Relaxed surfaces of CaPd4Sn2 (P42/mnm)

Miller indices refer to the conventional cell with roughly a = 8.1 Å, c = 4.1 Å. A slab's termination, or an adsorbate's site, needn't be the most stable one. Unless it was free, the lattice is the bulk crystal's, which may come from another functional.

A (100) slab with O added as an adsorbate (Ca8OPd32Sn16), relaxed in RPBE with the first 29 atoms held:
57
Lattice="8.2161 0 0 0 8.5333 0 0 0 31.4522" pbc="T T F"
Ca 4.255 6.4 6.753
Pd 7.183 4.33 7.366
Pd 7.183 8.47 7.366
Sn 2.299 0.139 7.843
Sn 2.299 4.127 7.843
Pd 0.849 6.4 7.77
Pd 0.543 2.133 7.953
Sn 5.941 2.133 8.222
Sn 6.55 6.4 8.828
Pd 4.723 4.35 9.097
Pd 4.723 8.45 9.097
Pd 2.824 2.133 9.713
Pd 2.844 6.4 9.686
Ca 0.055 0.206 10.3
Ca 0.055 4.061 10.3
Pd 5.442 2.133 10.975
Pd 5.346 6.4 11.162
Pd 3.401 4.3 11.714
Pd 3.401 8.5 11.714
Sn 1.7 6.4 12.102
Sn 1.929 2.133 12.287
Sn 5.953 0.038 12.631
Sn 5.953 4.228 12.631
Pd 7.564 2.133 13.108
Pd 7.47 6.4 13.243
Pd 1.298 4.305 13.785
Pd 1.298 8.495 13.785
Ca 4.028 6.4 14.342
Ca 4.188 2.133 14.61
Pd 6.906 0.051 15.171
Pd 6.919 4.238 15.167
Pd 0.722 2.131 15.726
Pd 0.662 6.411 15.831
Sn 2.249 4.301 16.301
Sn 2.272 8.507 16.302
Sn 6.33 6.418 16.711
Sn 6.498 2.146 16.884
Pd 4.824 0.037 17.235
Pd 4.81 4.262 17.181
Pd 2.863 2.15 17.776
Pd 2.789 6.396 17.944
Ca 0.002 4.437 18.672
Ca 0.033 8.422 18.681
Pd 5.322 2.179 19.299
Pd 5.415 6.392 19.279
Pd 3.489 0.028 19.759
Pd 3.552 4.269 19.776
Sn 1.957 2.182 20.274
Sn 2.293 6.388 20.733
Pd 7.54 2.037 20.897
Pd 7.68 6.538 20.993
Sn 5.839 8.487 21.074
Sn 6.093 4.36 21.156
Pd 0.941 4.255 21.529
Pd 1.147 0.073 21.615
Ca 4.047 2.373 22.683
O 5.257 3.998 22.934

A (100) slab with O added as an adsorbate (Ca8OPd32Sn16), relaxed in RPBE with the first 29 atoms held:
57
Lattice="8.2161 0 0 0 8.5333 0 0 0 31.4522" pbc="T T F"
Ca 4.255 6.4 6.753
Pd 7.183 4.33 7.366
Pd 7.183 8.47 7.366
Sn 2.299 0.139 7.843
Sn 2.299 4.127 7.843
Pd 0.849 6.4 7.77
Pd 0.543 2.133 7.953
Sn 5.941 2.133 8.222
Sn 6.55 6.4 8.828
Pd 4.723 4.35 9.097
Pd 4.723 8.45 9.097
Pd 2.824 2.133 9.713
Pd 2.844 6.4 9.686
Ca 0.055 0.206 10.3
Ca 0.055 4.061 10.3
Pd 5.442 2.133 10.975
Pd 5.346 6.4 11.162
Pd 3.401 4.3 11.714
Pd 3.401 8.5 11.714
Sn 1.7 6.4 12.102
Sn 1.929 2.133 12.287
Sn 5.953 0.038 12.631
Sn 5.953 4.228 12.631
Pd 7.564 2.133 13.108
Pd 7.47 6.4 13.243
Pd 1.298 4.305 13.785
Pd 1.298 8.495 13.785
Ca 4.028 6.4 14.342
Ca 4.188 2.133 14.61
Pd 6.886 0.039 15.17
Pd 6.886 4.226 15.177
Pd 0.693 2.113 15.758
Pd 0.665 6.419 15.798
Sn 2.249 4.274 16.278
Sn 2.279 8.519 16.339
Sn 6.354 6.398 16.716
Sn 6.47 2.133 16.887
Pd 4.81 0.014 17.218
Pd 4.768 4.24 17.217
Pd 2.674 2.185 17.93
Pd 2.676 6.337 17.958
Ca 0.083 4.34 18.647
Ca 0.098 8.501 18.716
Pd 5.285 6.317 19.192
Pd 5.224 2.161 19.26
Pd 3.29 0.021 19.636
Pd 3.44 4.209 19.904
Sn 1.953 2.145 20.734
Sn 2.144 6.374 20.71
Sn 5.704 8.442 20.831
Pd 7.441 1.976 20.934
Pd 7.58 6.619 20.866
Sn 6.012 4.378 21.014
Pd 0.647 4.31 21.519
Pd 1.08 8.456 21.887
O 2.515 1.642 22.702
Ca 4.503 2.139 22.755
